Relaxed structures from a DFT study of Ga on Si's site at the Si core of the basal 30° Shockley partial in SiC (P63mc)

They can include metastable forms and reference structures, such as a clean host or a free molecule. Learned potentials proposed many of the starting structures, and made any amorphous part.

The defect in the dipole's cell (C448GaSi447, charge +1), relaxed in r2SCAN:
896
Lattice="19.1785 -20.1684 -0.681 18.2296 20.1684 0.7312 0 0 12.3107" pbc="T T T"
C 20.722 -0.311 0.029
Si 11.869 0.265 0.049
Si 17.147 0.312 0.04
Si 20.819 -2.202 0.142
C 15.398 -0.33 0.093
C 17.27 -17.957 0.184
Si 20.835 -17.333 0.189
C 20.887 -15.443 0.244
C 20.897 -5.352 0.245
Si 19.105 -4.729 0.233
C 19.055 -2.833 0.165
C 24.424 -2.796 0.182
Si 15.492 -2.218 0.197
Si 26.213 -2.187 0.23
C 15.553 -15.433 0.28
Si 19.115 -14.808 0.255
C 19.141 -12.913 0.287
C 24.501 -12.929 0.311
Si 15.588 -12.284 0.323
Si 20.926 -12.291 0.288
C 15.592 -10.402 0.324
C 20.932 -10.399 0.301
Si 17.37 -9.771 0.301
Si 22.714 -9.766 0.322
C 17.362 -7.878 0.285
C 22.705 -7.863 0.316
Si 15.582 -7.26 0.3
Si 20.918 -7.246 0.284
C 15.562 -5.375 0.274
C 26.273 -5.32 0.348
Si 13.782 -4.755 0.313
Si 24.473 -4.704 0.276
C 13.743 -2.862 0.278
Si 10.25 -2.317 0.338
C 13.807 -12.9 0.363
C 10.256 -10.39 0.429
C 26.287 -10.407 0.381
Si 12.037 -9.771 0.376
Si 28.071 -9.772 0.447
C 12.033 -7.891 0.357
Si 10.253 -7.283 0.418
Si 26.282 -7.225 0.384
C 10.25 -5.412 0.422
C 28.066 -7.86 0.471
Si 8.479 -4.783 0.496
Si 29.899 -4.705 0.52
C 8.487 -2.906 0.535
C 29.975 -2.838 0.498
C 31.677 -5.361 0.586
Si 4.998 -2.221 0.647
Si 8.667 0.248 0.591
C 3.22 -2.844 0.661
Si 31.737 -2.211 0.662
C 5.072 -0.328 0.745
C 31.843 -0.3 0.816
Si 3.324 0.312 0.772
Si 35.42 0.319 0.827
Si 30.126 0.384 0.889
C 3.424 2.202 0.869
Si 7.05 2.786 0.935
C 8.847 2.114 0.988
C 30.216 2.263 1.008
Si 33.745 2.848 0.952
C 7.09 4.684 0.993
Si 5.303 5.336 0.961
Si 7.112 7.857 1.037
Si 10.698 5.295 1.121
Si 32.024 5.383 1.065
C 10.691 7.21 1.122
Si 28.501 2.948 1.154
C 28.478 4.8 1.168
C 26.708 7.296 1.238
Si 12.473 7.852 1.205
Si 28.486 7.91 1.175
C 12.465 9.752 1.213
Si 24.925 10.403 1.23
C 24.929 12.282 1.224
Si 12.474 12.918 1.242
C 24.997 2.269 1.338
C 12.499 4.683 1.259
C 23.181 4.757 1.333
Si 16.077 5.35 1.331
Si 26.705 5.424 1.252
C 16.054 7.245 1.284
C 21.384 7.267 1.314
Si 17.827 7.877 1.306
Si 23.151 7.902 1.289
C 17.819 9.765 1.292
C 23.15 9.778 1.268
Si 14.249 10.387 1.259
Si 19.596 10.401 1.293
C 14.255 12.287 1.277
C 19.604 12.293 1.298
Si 17.827 12.915 1.305
Si 23.158 12.911 1.27
C 17.853 14.804 1.334
C 23.174 14.792 1.299
Si 16.081 15.436 1.331
Si 21.41 15.432 1.334
C 14.343 2.189 1.427
C 19.709 2.216 1.439
Si 12.525 2.786 1.356
Si 17.917 2.838 1.435
Si 23.211 2.876 1.389
C 17.867 4.726 1.364
Si 21.399 5.378 1.35
C 16.132 17.333 1.39
Si 17.922 17.962 1.41
Si 19.809 0.321 1.548
Si 25.097 0.39 1.49
C 17.999 19.858 1.488
C 18.064 -0.321 1.583
C 23.38 -0.295 1.555
Si 14.453 0.299 1.605
C 19.93 -17.96 1.713
Si 18.169 -17.328 1.731
C 16.395 -2.846 1.736
C 21.732 -2.82 1.703
Si 18.15 -2.21 1.692
Si 23.504 -2.192 1.702
C 12.665 -0.351 1.697
C 18.215 -15.439 1.788
Si 16.45 -14.802 1.819
Si 21.793 -14.816 1.793
C 21.818 -12.917 1.825
Si 18.254 -12.289 1.832
Si 23.607 -12.296 1.847
C 18.26 -10.401 1.838
Si 20.039 -9.768 1.837
C 14.694 -7.88 1.848
C 20.03 -7.872 1.825
Si 18.248 -7.252 1.817
C 18.226 -5.364 1.783
C 23.581 -5.335 1.82
Si 16.441 -4.739 1.795
Si 21.782 -4.72 1.779
C 27.078 -2.778 1.803
Si 12.829 -2.233 1.81
C 16.471 -12.911 1.852
Si 12.925 -12.271 1.912
C 12.926 -10.397 1.906
C 23.609 -10.399 1.866
Si 14.703 -9.769 1.866
Si 25.393 -9.765 1.911
C 25.386 -7.854 1.916
Si 12.913 -7.264 1.884
Si 23.598 -7.235 1.859
C 12.894 -5.378 1.869
Si 11.114 -4.756 1.944
Si 27.169 -4.67 1.897
Si 9.364 -9.77 1.976
C 9.362 -7.897 1.963
Si 7.589 -7.273 2.023
Si 28.965 -7.218 2.027
C 7.598 -5.4 2.045
C 28.971 -5.308 2.039
C 11.068 -2.831 1.952
Si 5.838 -4.748 2.104
Si 32.578 -4.726 2.148
Si 7.665 -2.258 2.116
Ga 29.007 -2.183 2.117
C 5.876 -2.856 2.161
C 32.624 -2.825 2.21
Si 2.348 -2.209 2.211
C 7.826 -0.367 2.194
Si 34.424 -2.207 2.252
C 2.418 -0.314 2.288
C 34.508 -0.307 2.35
Si 0.666 0.318 2.308
Si 6.025 0.287 2.274
C 29.171 -0.167 2.383
Si 32.752 0.328 2.38
C 6.125 2.174 2.442
Si 4.344 2.819 2.425
C 32.843 2.22 2.485
C 4.394 4.712 2.483
Si 9.781 2.726 2.619
Si 31.106 2.879 2.558
C 9.792 4.644 2.624
C 31.126 4.759 2.609
Si 8.001 5.308 2.557
C 8.008 7.219 2.582
C 27.581 2.361 2.721
Si 29.372 5.42 2.694
C 29.374 7.293 2.702
Si 9.793 7.847 2.65
C 9.787 9.752 2.676
Si 11.568 10.391 2.742
Si 27.609 0.564 2.769
C 25.82 4.802 2.813
Si 13.395 5.329 2.8
C 13.376 7.23 2.759
C 24.041 7.287 2.827
Si 15.154 7.865 2.811
Si 25.815 7.91 2.782
C 15.145 9.757 2.805
C 20.486 9.772 2.831
C 25.815 9.779 2.761
Si 16.925 10.394 2.828
Si 22.261 10.406 2.812
C 11.568 12.299 2.766
C 16.932 12.291 2.839
C 22.268 12.292 2.811
Si 15.152 12.914 2.826
Si 20.495 12.916 2.838
C 11.608 2.135 2.898
C 22.357 2.231 2.946
Si 25.816 2.945 2.857
C 15.193 4.713 2.871
C 20.528 4.737 2.902
Si 18.743 5.363 2.896
Si 24.044 5.409 2.857
C 18.722 7.256 2.853
Si 20.491 7.888 2.85
C 15.178 14.807 2.854
C 20.517 14.802 2.867
Si 18.749 15.435 2.882
C 18.795 17.329 2.938
C 17.04 2.206 2.983
Si 15.239 2.824 2.955
Si 20.572 2.85 2.965
C 15.407 -0.334 3.137
C 20.707 -0.312 3.104
C 26.041 -0.261 3.079
Si 17.151 0.311 3.096
Si 22.448 0.337 3.069
C 19.051 -2.834 3.245
Si 20.813 -2.202 3.222
C 17.268 -17.956 3.259
Si 20.837 -17.333 3.264
C 20.887 -15.443 3.321
Si 19.115 -14.808 3.331
C 15.563 -5.375 3.348
C 20.895 -5.354 3.324
Si 19.103 -4.73 3.311
C 13.744 -2.866 3.335
C 24.424 -2.792 3.285
Si 15.492 -2.222 3.262
Si 26.218 -2.173 3.297
Si 11.793 0.255 3.298
C 15.552 -15.432 3.356
C 13.806 -12.899 3.44
C 19.141 -12.913 3.365
C 24.499 -12.925 3.388
Si 15.588 -12.284 3.398
Si 20.926 -12.291 3.366
C 15.592 -10.402 3.399
C 20.931 -10.399 3.378
Si 17.37 -9.771 3.378
Si 22.714 -9.766 3.399
C 12.033 -7.891 3.434
C 17.362 -7.878 3.361
C 22.705 -7.864 3.394
Si 15.583 -7.26 3.377
Si 20.918 -7.246 3.362
C 26.274 -5.314 3.437
Si 13.783 -4.757 3.386
Si 24.473 -4.7 3.361
C 10.257 -10.388 3.506
C 26.288 -10.406 3.459
Si 12.037 -9.77 3.452
Si 28.071 -9.771 3.523
C 28.066 -7.858 3.547
Si 10.253 -7.284 3.486
Si 26.283 -7.221 3.467
C 10.248 -5.415 3.493
Si 8.476 -4.789 3.584
Si 29.897 -4.686 3.621
C 8.475 -2.916 3.645
Si 10.23 -2.315 3.598
C 31.673 -5.354 3.665
C 3.22 -2.844 3.732
Si 5 -2.221 3.716
C 29.983 -2.815 3.756
Si 31.743 -2.202 3.769
C 5.082 -0.327 3.789
Si 3.328 0.312 3.829
Si 8.594 0.263 3.84
C 31.833 -0.29 3.901
Si 35.418 0.321 3.901
C 3.427 2.201 3.943
Si 30.1 0.394 3.984
Si 7.036 2.802 4.02
Si 33.743 2.849 4.028
Si 5.3 5.342 4.039
C 8.812 2.138 4.085
C 30.202 2.27 4.104
C 7.082 4.694 4.072
Si 32.023 5.384 4.143
Si 7.112 7.857 4.115
C 10.219 -0.506 4.161
C 28.48 4.813 4.247
Si 10.7 5.296 4.195
C 10.691 7.21 4.198
Si 28.481 2.958 4.252
C 12.504 4.687 4.33
Si 26.705 5.429 4.331
C 26.708 7.301 4.316
Si 12.473 7.851 4.282
Si 28.486 7.912 4.252
C 12.465 9.752 4.29
C 23.149 9.779 4.346
Si 14.248 10.389 4.337
Si 24.925 10.404 4.307
C 24.93 12.283 4.301
Si 12.472 12.922 4.319
Si 23.158 12.911 4.345
C 24.985 2.263 4.416
Si 12.538 2.796 4.428
C 17.865 4.725 4.443
C 23.179 4.758 4.411
Si 16.075 5.348 4.409
Si 21.399 5.378 4.429
C 16.053 7.244 4.363
C 21.383 7.267 4.392
Si 17.827 7.877 4.384
Si 23.15 7.903 4.368
C 17.818 9.765 4.37
Si 19.595 10.401 4.371
C 14.253 12.289 4.355
C 19.604 12.293 4.377
Si 17.827 12.915 4.383
C 17.853 14.805 4.412
C 23.175 14.793 4.372
Si 16.081 15.437 4.408
Si 21.41 15.432 4.409
C 14.36 2.191 4.499
C 19.706 2.215 4.519
Si 17.914 2.836 4.514
Si 23.209 2.874 4.468
C 16.131 17.334 4.465
Si 17.921 17.962 4.485
C 23.347 -0.293 4.618
Si 19.798 0.32 4.628
Si 25.071 0.372 4.564
C 17.997 19.859 4.564
C 18.046 -0.32 4.664
Si 14.539 0.298 4.668
C 19.933 -17.961 4.79
Si 18.169 -17.329 4.807
C 16.384 -2.842 4.815
C 21.724 -2.823 4.783
Si 18.142 -2.21 4.77
Si 23.49 -2.185 4.781
C 12.85 -0.366 4.754
C 18.215 -15.439 4.865
Si 16.449 -14.802 4.896
Si 21.79 -14.812 4.871
C 16.47 -12.91 4.929
C 21.816 -12.915 4.903
Si 18.253 -12.289 4.909
Si 23.606 -12.296 4.926
C 18.259 -10.401 4.916
C 23.609 -10.399 4.945
Si 14.709 -9.774 4.944
Si 20.039 -9.769 4.915
C 14.706 -7.892 4.925
C 20.029 -7.872 4.903
Si 18.246 -7.253 4.895
Si 23.596 -7.237 4.937
C 12.928 -5.418 4.946
C 18.222 -5.364 4.861
C 23.578 -5.339 4.898
Si 16.436 -4.737 4.873
Si 21.779 -4.721 4.857
C 27.195 -2.741 4.901
Si 12.874 -2.26 4.883
Si 12.926 -12.268 4.99
C 12.928 -10.394 4.984
Si 25.393 -9.766 4.989
C 9.365 -7.889 5.041
C 25.385 -7.854 4.996
Si 12.931 -7.284 4.962
Si 11.154 -4.836 5.019
Si 27.188 -4.674 4.979
C 11.168 -3.008 5.021
Si 9.366 -9.767 5.055
Si 7.588 -7.275 5.102
Si 28.964 -7.23 5.104
C 7.59 -5.404 5.125
C 28.971 -5.327 5.121
Si 5.829 -4.755 5.182
Si 32.584 -4.723 5.224
C 5.844 -2.869 5.24
Si 7.602 -2.25 5.198
Si 29.036 -2.167 5.208
C 32.651 -2.823 5.295
Si 2.355 -2.209 5.287
Si 34.438 -2.204 5.334
C 7.615 -0.358 5.294
C 2.436 -0.314 5.363
C 34.517 -0.305 5.423
Si 0.674 0.317 5.384
Si 5.928 0.303 5.365
Si 32.766 0.334 5.45
C 29.149 -0.254 5.48
C 6.1 2.188 5.522
Si 4.333 2.831 5.505
C 32.846 2.224 5.561
Si 31.105 2.881 5.637
C 4.388 4.72 5.561
Si 8.003 5.308 5.633
Si 9.8 2.739 5.686
C 9.798 4.651 5.701
C 31.128 4.762 5.689
C 8.008 7.22 5.66
Si 9.793 7.846 5.727
C 27.586 2.378 5.786
Si 29.376 5.432 5.768
C 13.375 7.228 5.838
C 29.377 7.301 5.779
C 9.787 9.753 5.753
C 25.816 9.782 5.839
Si 11.569 10.391 5.819
C 11.569 12.298 5.843
C 10.245 -0.515 5.9
Si 25.83 2.939 5.92
C 25.82 4.802 5.888
Si 13.393 5.325 5.881
Si 24.046 5.408 5.933
C 18.722 7.256 5.931
C 24.041 7.288 5.904
Si 15.153 7.865 5.889
Si 20.492 7.888 5.928
Si 25.815 7.912 5.86
C 15.144 9.758 5.883
C 20.487 9.772 5.909
Si 16.925 10.394 5.906
Si 22.261 10.406 5.89
C 16.932 12.29 5.917
C 22.269 12.293 5.889
Si 15.153 12.914 5.903
Si 20.496 12.917 5.916
C 15.18 14.807 5.932
C 20.519 14.803 5.944
C 11.639 2.154 5.958
C 22.358 2.231 6.027
Si 15.236 2.823 6.036
Si 20.574 2.85 6.044
C 15.191 4.712 5.952
C 20.528 4.737 5.98
Si 18.744 5.363 5.973
Si 18.75 15.436 5.96
C 18.798 17.331 6.015
C 25.947 -0.286 6.087
Si 22.448 0.336 6.142
Si 27.586 0.555 6.138
C 17.038 2.206 6.066
C 15.399 -0.33 6.249
C 20.706 -0.313 6.184
Si 11.87 0.265 6.205
Si 17.148 0.312 6.196
C 17.27 -17.956 6.336
Si 20.835 -17.333 6.344
C 19.049 -2.834 6.322
Si 20.811 -2.203 6.3
C 15.553 -15.432 6.434
C 20.886 -15.443 6.399
Si 19.115 -14.809 6.41
C 19.14 -12.914 6.443
Si 20.926 -12.291 6.444
C 17.362 -7.878 6.441
Si 20.917 -7.247 6.44
C 15.562 -5.375 6.429
C 20.894 -5.355 6.402
Si 19.103 -4.73 6.389
Si 24.471 -4.704 6.436
C 13.743 -2.862 6.434
C 24.429 -2.803 6.35
Si 15.492 -2.219 6.353
Si 26.209 -2.154 6.361
C 13.806 -12.898 6.519
C 24.501 -12.929 6.466
Si 15.588 -12.284 6.478
C 15.593 -10.402 6.48
C 20.931 -10.399 6.456
C 26.287 -10.408 6.537
Si 12.037 -9.77 6.532
Si 17.37 -9.771 6.457
Si 22.713 -9.766 6.477
C 12.033 -7.891 6.513
C 22.704 -7.864 6.473
Si 15.583 -7.259 6.455
Si 26.283 -7.22 6.544
C 26.277 -5.305 6.512
Si 13.782 -4.755 6.469
Si 10.25 -2.317 6.493
C 10.257 -10.388 6.584
Si 28.071 -9.773 6.602
C 28.065 -7.861 6.625
Si 10.253 -7.283 6.574
C 10.25 -5.412 6.578
C 31.672 -5.348 6.741
Si 8.479 -4.783 6.651
Si 29.893 -4.701 6.685
C 8.487 -2.906 6.69
Si 8.667 0.248 6.746
C 3.22 -2.844 6.816
C 29.937 -2.797 6.755
Si 4.998 -2.221 6.802
Si 31.756 -2.197 6.83
C 5.072 -0.328 6.9
Si 3.324 0.312 6.927
C 31.877 -0.295 6.971
Si 35.421 0.321 6.978
Si 30.149 0.352 7.039
C 3.424 2.202 7.023
C 8.848 2.114 7.144
Si 7.05 2.786 7.09
Si 33.745 2.848 7.105
C 7.09 4.684 7.148
Si 5.303 5.336 7.116
C 30.204 2.25 7.171
Si 32.023 5.384 7.221
Si 7.112 7.857 7.193
Si 28.487 2.981 7.3
C 28.49 4.832 7.322
Si 10.698 5.295 7.276
C 10.691 7.21 7.277
Si 28.487 7.911 7.331
C 12.499 4.683 7.415
Si 26.71 5.429 7.404
C 16.054 7.245 7.44
C 26.708 7.301 7.392
Si 12.473 7.852 7.36
Si 23.152 7.902 7.445
C 12.465 9.752 7.368
C 17.819 9.765 7.448
C 23.15 9.778 7.424
Si 14.248 10.389 7.414
Si 19.596 10.401 7.449
Si 24.926 10.403 7.386
C 14.253 12.291 7.432
C 24.929 12.282 7.38
Si 12.471 12.922 7.396
Si 23.158 12.911 7.425
C 25 2.254 7.491
Si 12.525 2.785 7.512
Si 23.22 2.87 7.544
C 17.867 4.726 7.52
C 23.183 4.754 7.489
Si 16.077 5.35 7.487
Si 21.401 5.376 7.506
C 21.385 7.266 7.47
Si 17.827 7.877 7.462
C 19.604 12.293 7.454
Si 17.827 12.915 7.46
C 17.854 14.805 7.489
C 23.174 14.792 7.455
Si 16.083 15.437 7.485
Si 21.41 15.432 7.489
C 16.138 17.334 7.545
Si 25.073 0.357 7.626
C 14.343 2.189 7.583
C 19.709 2.216 7.597
Si 17.917 2.838 7.592
Si 17.926 17.962 7.564
C 18 19.859 7.64
C 18.064 -0.322 7.743
C 23.35 -0.299 7.709
Si 19.809 0.321 7.708
Si 18.148 -2.211 7.849
Si 14.454 0.298 7.761
C 19.93 -17.96 7.868
Si 18.169 -17.329 7.886
C 18.215 -15.44 7.943
Si 21.793 -14.816 7.948
C 18.224 -5.365 7.939
Si 21.78 -4.722 7.934
C 16.394 -2.846 7.892
C 21.729 -2.824 7.859
Si 23.5 -2.19 7.856
C 12.665 -0.352 7.853
Si 16.45 -14.803 7.974
C 16.471 -12.912 8.007
C 21.818 -12.917 7.98
Si 18.253 -12.289 7.987
Si 23.606 -12.297 8.003
C 18.259 -10.401 7.994
C 23.609 -10.399 8.022
Si 14.704 -9.768 8.022
Si 20.039 -9.769 7.993
C 14.695 -7.879 8.003
C 20.029 -7.873 7.981
Si 12.914 -7.264 8.04
Si 18.247 -7.253 7.973
Si 23.596 -7.236 8.015
C 12.895 -5.378 8.024
C 23.579 -5.338 7.976
Si 16.44 -4.739 7.951
C 27.204 -2.722 7.975
Si 12.829 -2.233 7.965
Si 12.926 -12.269 8.069
C 12.927 -10.395 8.062
Si 9.364 -9.771 8.133
Si 25.393 -9.766 8.066
C 9.363 -7.898 8.119
C 25.385 -7.853 8.072
Si 11.114 -4.756 8.1
Si 27.19 -4.666 8.055
C 11.068 -2.831 8.107
Si 7.589 -7.274 8.179
Si 28.964 -7.231 8.18
C 7.598 -5.4 8.2
C 28.973 -5.323 8.193
Si 5.838 -4.748 8.259
Si 32.583 -4.726 8.303
C 5.876 -2.856 8.316
Si 7.665 -2.258 8.271
Si 29.054 -2.17 8.279
C 7.826 -0.367 8.349
C 32.637 -2.826 8.367
Si 2.349 -2.209 8.366
Si 34.437 -2.205 8.409
C 2.417 -0.314 8.443
Si 6.025 0.287 8.43
C 34.524 -0.307 8.506
Si 0.665 0.318 8.463
Si 32.774 0.329 8.534
Si 27.647 0.552 8.519
C 29.28 -0.291 8.579
C 6.125 2.174 8.597
C 32.85 2.22 8.639
Si 4.343 2.819 8.58
C 4.394 4.712 8.639
Si 31.107 2.871 8.706
Si 8.001 5.307 8.712
C 8.008 7.219 8.737
Si 9.781 2.726 8.774
C 9.792 4.644 8.779
C 31.128 4.755 8.765
Si 29.377 5.426 8.849
Si 9.793 7.846 8.805
C 9.787 9.751 8.83
C 27.625 2.372 8.867
C 13.376 7.23 8.914
C 29.377 7.298 8.862
Si 25.816 7.909 8.938
C 25.816 9.779 8.917
Si 11.569 10.39 8.897
C 11.569 12.299 8.921
Si 25.855 2.929 8.991
C 15.193 4.713 9.026
C 25.829 4.794 8.963
Si 13.395 5.328 8.956
Si 24.052 5.403 9.009
C 18.722 7.255 9.008
C 24.044 7.284 8.982
Si 15.154 7.866 8.966
Si 20.492 7.887 9.005
C 15.144 9.758 8.96
C 20.486 9.771 8.987
Si 16.925 10.394 8.983
Si 22.261 10.405 8.967
C 16.932 12.291 8.995
C 22.268 12.291 8.967
Si 15.153 12.914 8.981
Si 20.495 12.916 8.993
C 15.179 14.808 9.009
C 20.518 14.802 9.022
Si 18.75 15.436 9.038
C 11.608 2.135 9.053
C 17.04 2.206 9.139
C 22.362 2.23 9.104
Si 15.239 2.824 9.111
Si 20.576 2.849 9.121
C 20.53 4.736 9.058
Si 18.744 5.362 9.051
C 18.798 17.33 9.093
C 26.074 -0.247 9.196
Si 22.456 0.337 9.226
C 15.407 -0.334 9.294
C 20.713 -0.312 9.27
Si 17.152 0.311 9.254
C 17.271 -17.957 9.415
Si 20.837 -17.334 9.42
C 19.051 -2.833 9.4
C 24.448 -2.79 9.424
Si 15.492 -2.222 9.418
Si 20.814 -2.203 9.377
Si 26.239 -2.14 9.449
C 15.553 -15.433 9.512
C 20.887 -15.443 9.477
Si 19.115 -14.809 9.487
C 19.14 -12.914 9.52
C 24.499 -12.926 9.544
Si 20.926 -12.291 9.521
C 20.931 -10.399 9.534
Si 17.37 -9.771 9.534
C 17.362 -7.879 9.517
C 22.704 -7.865 9.55
Si 15.583 -7.26 9.533
Si 20.917 -7.247 9.518
C 15.563 -5.375 9.504
C 20.894 -5.354 9.48
Si 13.783 -4.757 9.541
Si 19.103 -4.73 9.467
Si 24.478 -4.699 9.511
C 13.744 -2.866 9.491
Si 11.793 0.255 9.453
C 13.807 -12.899 9.595
Si 15.588 -12.284 9.554
C 15.593 -10.402 9.554
C 26.287 -10.409 9.613
Si 12.037 -9.771 9.608
Si 22.713 -9.767 9.555
C 12.033 -7.891 9.59
Si 10.253 -7.284 9.642
Si 26.284 -7.222 9.619
C 10.248 -5.415 9.648
C 26.28 -5.306 9.585
C 10.257 -10.389 9.663
Si 28.07 -9.774 9.678
C 28.065 -7.863 9.701
Si 8.476 -4.789 9.74
C 31.673 -5.353 9.819
Si 29.893 -4.712 9.764
C 8.475 -2.916 9.801
C 29.937 -2.811 9.809
Si 10.229 -2.315 9.754
C 3.221 -2.844 9.888
Si 5 -2.221 9.872
Si 31.756 -2.201 9.912
C 5.081 -0.327 9.944
Si 3.328 0.311 9.984
Si 8.594 0.262 9.995
C 31.877 -0.299 10.063
Si 35.423 0.32 10.061
Si 30.15 0.355 10.105
C 3.427 2.201 10.098
C 8.812 2.138 10.24
Si 7.036 2.802 10.175
Si 33.747 2.848 10.184
C 7.082 4.694 10.228
Si 5.3 5.341 10.194
C 10.219 -0.506 10.316
C 30.221 2.242 10.252
Si 32.025 5.383 10.296
Si 7.111 7.856 10.27
Si 28.507 2.945 10.368
C 28.488 4.803 10.406
Si 10.7 5.295 10.351
C 10.691 7.21 10.353
Si 12.473 7.851 10.437
Si 28.487 7.91 10.41
C 12.465 9.751 10.445
C 12.504 4.687 10.486
Si 26.712 5.421 10.48
C 16.053 7.244 10.518
C 21.385 7.266 10.547
C 26.71 7.294 10.471
Si 17.827 7.877 10.539
Si 23.153 7.9 10.522
C 17.818 9.765 10.525
C 23.15 9.777 10.502
Si 14.249 10.388 10.492
Si 19.596 10.4 10.526
Si 24.926 10.403 10.463
C 14.254 12.289 10.51
C 19.604 12.292 10.532
C 24.93 12.283 10.456
Si 12.472 12.919 10.475
Si 17.828 12.915 10.539
Si 23.158 12.911 10.501
C 23.175 14.793 10.527
C 25.005 2.268 10.564
Si 12.537 2.796 10.583
Si 23.22 2.873 10.618
C 17.866 4.725 10.598
C 23.185 4.756 10.565
Si 16.075 5.348 10.564
Si 21.402 5.377 10.583
C 17.854 14.804 10.567
Si 16.083 15.436 10.564
Si 21.41 15.432 10.564
C 16.138 17.333 10.621
Si 17.926 17.962 10.642
Si 25.118 0.39 10.683
C 14.359 2.191 10.655
C 19.707 2.215 10.675
Si 17.915 2.836 10.669
C 18.001 19.858 10.722
C 18.049 -0.32 10.822
C 23.393 -0.293 10.785
Si 14.538 0.298 10.823
Si 19.803 0.321 10.786
C 19.933 -17.961 10.946
C 21.734 -2.819 10.931
Si 18.144 -2.209 10.926
Si 23.505 -2.189 10.928
C 12.849 -0.366 10.909
Si 18.17 -17.33 10.964
C 18.216 -15.44 11.021
Si 21.79 -14.812 11.026
C 18.222 -5.363 11.017
C 23.58 -5.337 11.049
Si 16.436 -4.737 11.029
Si 21.783 -4.72 11.009
C 16.385 -2.842 10.971
Si 12.874 -2.26 11.039
Si 16.45 -14.803 11.052
C 16.47 -12.911 11.085
C 21.816 -12.915 11.058
Si 12.926 -12.271 11.146
Si 18.253 -12.289 11.065
Si 23.606 -12.297 11.081
C 12.927 -10.396 11.14
C 18.259 -10.401 11.072
C 23.608 -10.4 11.1
Si 14.708 -9.775 11.099
Si 20.039 -9.769 11.07
Si 25.393 -9.767 11.142
C 14.705 -7.893 11.081
C 20.029 -7.872 11.058
C 25.385 -7.856 11.146
Si 12.93 -7.284 11.117
Si 18.246 -7.252 11.051
Si 23.597 -7.237 11.09
C 12.928 -5.418 11.101
Si 27.187 -4.679 11.134
C 27.195 -2.739 11.057
Si 9.365 -9.767 11.21
C 9.365 -7.89 11.197
Si 11.154 -4.836 11.174
C 11.168 -3.008 11.176
Si 7.588 -7.275 11.257
Si 28.964 -7.235 11.258
C 7.59 -5.404 11.281
C 28.97 -5.335 11.267
Si 5.829 -4.755 11.337
Si 29.041 -2.2 11.343
Si 32.585 -4.728 11.383
C 5.844 -2.869 11.396
C 32.65 -2.829 11.439
Si 7.602 -2.25 11.353
Si 2.355 -2.209 11.444
C 7.614 -0.358 11.449
Si 34.439 -2.206 11.485
C 2.436 -0.314 11.52
Si 0.674 0.316 11.542
Si 5.928 0.303 11.521
C 29.181 -0.283 11.593
C 34.522 -0.308 11.587
Si 32.772 0.328 11.614
C 6.1 2.188 11.677
C 32.852 2.22 11.719
Si 4.333 2.831 11.661
C 4.388 4.719 11.717
Si 9.8 2.739 11.842
Si 31.116 2.879 11.781
C 31.13 4.759 11.841
Si 8.003 5.308 11.789
C 8.008 7.219 11.815
Si 27.624 0.529 11.918
C 27.603 2.331 11.939
C 9.797 4.651 11.856
Si 29.376 5.42 11.924
C 29.376 7.292 11.939
Si 9.793 7.846 11.883
C 9.787 9.752 11.908
C 25.828 4.792 12.043
Si 13.393 5.325 12.037
C 13.375 7.228 11.993
Si 15.153 7.864 12.044
Si 25.817 7.909 12.014
C 15.144 9.757 12.038
C 25.817 9.78 11.994
Si 11.57 10.389 11.974
Si 22.261 10.406 12.044
C 11.569 12.296 11.998
C 22.269 12.293 12.044
C 10.245 -0.515 12.055
C 11.639 2.154 12.113
Si 25.831 2.932 12.077
C 15.191 4.712 12.107
C 20.53 4.736 12.134
Si 18.744 5.362 12.128
Si 24.049 5.404 12.087
C 18.722 7.255 12.086
C 24.045 7.283 12.06
Si 20.492 7.888 12.083
C 20.487 9.772 12.064
Si 16.925 10.394 12.061
C 16.933 12.29 12.072
Si 15.153 12.912 12.059
Si 20.496 12.917 12.071
C 15.181 14.805 12.086
C 20.519 14.803 12.1
Si 18.751 15.436 12.116
C 17.038 2.206 12.22
C 22.365 2.231 12.179
Si 15.236 2.823 12.191
Si 20.576 2.849 12.197
C 18.799 17.331 12.172
C 26.058 -0.268 12.316
Si 22.468 0.339 12.299
